Relaxed crystal structures

LiAlVO4 (Imma), relaxed in r2SCAN:
{"group": "Imma", "cell": {"a": 5.714, "b": 5.769, "c": 8.093}, "sites": [["Al", "4c", 0.25, 0.25, 0.25], ["V", "4a", 0, 0, 0], ["Li", "4e", 0, 0.25, 0.629], ["O", "8h", 0, -0.0299, 0.766], ["O", "8i", 0.2301, 0.25, 0.0156]]}

LiGaVO4 (C2), relaxed in r2SCAN:
{"group": "C2", "cell": {"a": 8.109, "b": 8.461, "c": 5.787, "beta": 134.37}, "sites": [["Li", "2a", 0, 0, 0], ["Li", "2b", 0, 0.2725, 0.5], ["Ga", "4c", 0.249, 0.8913, 0.7408], ["V", "4c", 0.0219, 0.6372, 0.7704], ["O", "4c", 0.0037, 0.87, 0.2776], ["O", "4c", 0.0124, 0.4052, 0.788], ["O", "4c", 0.2209, 0.6429, 0.7252], ["O", "4c", 0.2216, 0.6307, 0.23]]}

LiCrVO4 (Imma), relaxed in r2SCAN:
{"group": "Imma", "cell": {"a": 5.884, "b": 5.852, "c": 8.086}, "sites": [["Cr", "4c", 0.25, 0.25, 0.25], ["V", "4a", 0, 0, 0], ["Li", "4e", 0, 0.25, 0.624], ["O", "8h", 0, -0.0221, 0.7678], ["O", "8i", 0.2247, 0.25, 0.0067]]}

LiVMoO4 (Imma), relaxed in r2SCAN:
{"group": "Imma", "cell": {"a": 5.791, "b": 6.095, "c": 8.306}, "sites": [["Mo", "4c", 0.25, 0.25, 0.25], ["V", "4a", 0, 0, 0], ["Li", "4e", 0, 0.25, 0.6288], ["O", "8h", 0, -0.0075, 0.7632], ["O", "8i", 0.2268, 0.25, 0.0074]]}

LiVMoO4 (Imma), no spin, relaxed in r2SCAN:
{"group": "Imma", "cell": {"a": 5.556, "b": 5.983, "c": 8.387}, "sites": [["Mo", "4c", 0.25, 0.25, 0.25], ["V", "4a", 0, 0, 0], ["Li", "4e", 0, 0.25, 0.6312], ["O", "8h", 0, 0.0042, 0.7628], ["O", "8i", 0.2327, 0.25, 0.0077]]}

LiTiVO4 (Pmc21), relaxed in r2SCAN:
{"group": "Pmc2_1", "cell": {"a": 2.931, "b": 4.985, "c": 9.648}, "sites": [["Li", "2a", 0, 0.6914, 0.46], ["Ti", "2a", 0, 0.742, 0.1333], ["V", "2b", 0.5, 0.7609, 0.8514], ["O", "2a", 0, 0.4777, 0.2771], ["O", "2a", 0, 0.9401, 0.9497], ["O", "2b", 0.5, 0.0493, 0.7035], ["O", "2b", 0.5, 0.5382, 0.0312]]}

LiV2O4 (Pmc21), relaxed in r2SCAN:
{"group": "Pmc2_1", "cell": {"a": 2.858, "b": 4.988, "c": 9.546}, "sites": [["Li", "2a", 0, 0.6882, 0.46], ["V", "2a", 0, 0.7371, 0.1331], ["V", "2b", 0.5, 0.7701, 0.8475], ["O", "2a", 0, 0.461, 0.2749], ["O", "2a", 0, 0.943, 0.9542], ["O", "2b", 0.5, 0.048, 0.7135], ["O", "2b", 0.5, 0.5423, 0.0267]]}

LiV3O6 (Cm), relaxed in r2SCAN:
{"group": "Cm", "cell": {"a": 13.738, "b": 2.934, "c": 4.838, "beta": 90.93}, "sites": [["Li", "2a", 0.979, 0, 0.565], ["V", "2a", 0.102, 0, 0.9893], ["V", "2a", 0.4037, 0, 0.0197], ["V", "2a", 0.7505, 0, 0.5013], ["O", "2a", 0.1879, 0, 0.7021], ["O", "2a", 0.9796, 0, 0.1901], ["O", "2a", 0.3181, 0, 0.3026], ["O", "2a", 0.5246, 0, 0.7948], ["O", "2a", 0.6521, 0, 0.201], ["O", "2a", 0.857, 0, 0.7896]]}
